Relaxed structures: Hf3Ru4Al

In Hf3Ru4Al, every Ru atom was replaced by Mn, Fe or Co. Each began in the structure of Hf3Ru4Al, and the atoms and the lattice relaxed within its symmetry.

Hf3Ru4Al (R-3m), relaxed in PBEsol:
{"group": "R-3m", "cell": {"a": 4.466, "c": 21.847}, "sites": [["Al", "3b", 0, 0, 0.5], ["Hf", "3a", 0, 0, 0], ["Hf", "6c", 0, 0, 0.2456], ["Ru", "6c", 0, 0, 0.1245], ["Ru", "6c", 0, 0, 0.3757]]}

Hf3Ru4Al (R-3m), relaxed in HSE06:
{"group": "R-3m", "cell": {"a": 4.481, "c": 21.959}, "sites": [["Al", "3b", 0, 0, 0.5], ["Hf", "3a", 0, 0, 0], ["Hf", "6c", 0, 0, 0.2453], ["Ru", "6c", 0, 0, 0.1246], ["Ru", "6c", 0, 0, 0.3757]]}

Hf3Mn4Al (R-3m), spin-polarized, relaxed in PBEsol:
{"group": "R-3m", "cell": {"a": 4.342, "c": 21.507}, "sites": [["Al", "3b", 0, 0, 0.5], ["Hf", "3a", 0, 0, 0], ["Hf", "6c", 0, 0, 0.2455], ["Mn", "6c", 0, 0, 0.1248], ["Mn", "6c", 0, 0, 0.3759]]}

Hf3Fe4Al (R-3m), relaxed in PBEsol:
{"group": "R-3m", "cell": {"a": 4.288, "c": 21.106}, "sites": [["Al", "3b", 0, 0, 0.5], ["Fe", "6c", 0, 0, 0.1244], ["Fe", "6c", 0, 0, 0.3759], ["Hf", "3a", 0, 0, 0], ["Hf", "6c", 0, 0, 0.2448]]}

Hf3Co4Al (R-3m), spin-polarized, relaxed in PBEsol:
{"group": "R-3m", "cell": {"a": 4.315, "c": 21.33}, "sites": [["Al", "3b", 0, 0, 0.5], ["Co", "6c", 0, 0, 0.1243], ["Co", "6c", 0, 0, 0.3754], ["Hf", "3a", 0, 0, 0], ["Hf", "6c", 0, 0, 0.2449]]}

Hf3Co4Al (R-3m), spin-polarized, relaxed in HSE06:
{"group": "R-3m", "cell": {"a": 4.408, "c": 21.792}, "sites": [["Al", "3b", 0, 0, 0.5], ["Co", "6c", 0, 0, 0.1247], ["Co", "6c", 0, 0, 0.3753], ["Hf", "3a", 0, 0, 0], ["Hf", "6c", 0, 0, 0.2449]]}

Hf3Co4Al (R-3m), held on the lattice of Hf3Ru4Al, spin-polarized, relaxed in r2SCAN:
{"group": "R-3m", "cell": {"a": 4.491, "c": 21.955}, "sites": [["Al", "3b", 0, 0, 0.5], ["Co", "6c", 0, 0, 0.1238], ["Co", "6c", 0, 0, 0.3751], ["Hf", "3a", 0, 0, 0], ["Hf", "6c", 0, 0, 0.2448]]}

Hf3Co4Al (R-3m), held on the lattice of Hf3Ru4Al, spin-polarized, relaxed in PBEsol:
{"group": "R-3m", "cell": {"a": 4.466, "c": 21.847}, "sites": [["Al", "3b", 0, 0, 0.5], ["Co", "6c", 0, 0, 0.1235], ["Co", "6c", 0, 0, 0.3748], ["Hf", "3a", 0, 0, 0], ["Hf", "6c", 0, 0, 0.245]]}
